Relaxed structures: GaS on In2Se3-tet

In the stack, the two sheets are strained by up to about 3% to share a cell.

The stack (Ga8In6S8Se9), relaxed in r2SCAN+rVV10:
31
Lattice="7.0675 0 0 3.5337 6.1206 0 0 0 28.8137" pbc="T T F"
Se 3.534 2.039 7.021
Se 7.068 4.079 7.02
Se 3.534 6.12 7.02
In 1.178 2.039 8.314
In 4.712 4.08 8.315
In 8.245 6.119 8.315
Se 5.891 2.039 9.993
Se 2.356 4.081 9.992
Se 5.889 6.118 9.991
In 5.892 2.04 12.511
In 9.422 4.081 12.51
In 5.889 6.117 12.508
Se 0.003 0 13.731
Se 3.53 2.037 13.71
Se 7.068 4.081 13.732
S 3.848 2.213 17.223
S 7.379 2.207 17.195
S 5.609 5.273 17.195
S 9.142 5.268 17.197
Ga 0.309 0.17 18.296
Ga 3.843 0.167 18.301
Ga 2.073 3.232 18.301
Ga 5.616 3.234 18.301
Ga 0.309 0.172 20.733
Ga 3.843 0.171 20.734
Ga 2.075 3.233 20.734
Ga 5.612 3.233 20.734
S 3.843 2.212 21.825
S 7.377 2.211 21.828
S 5.609 5.272 21.828
S 9.144 5.272 21.828
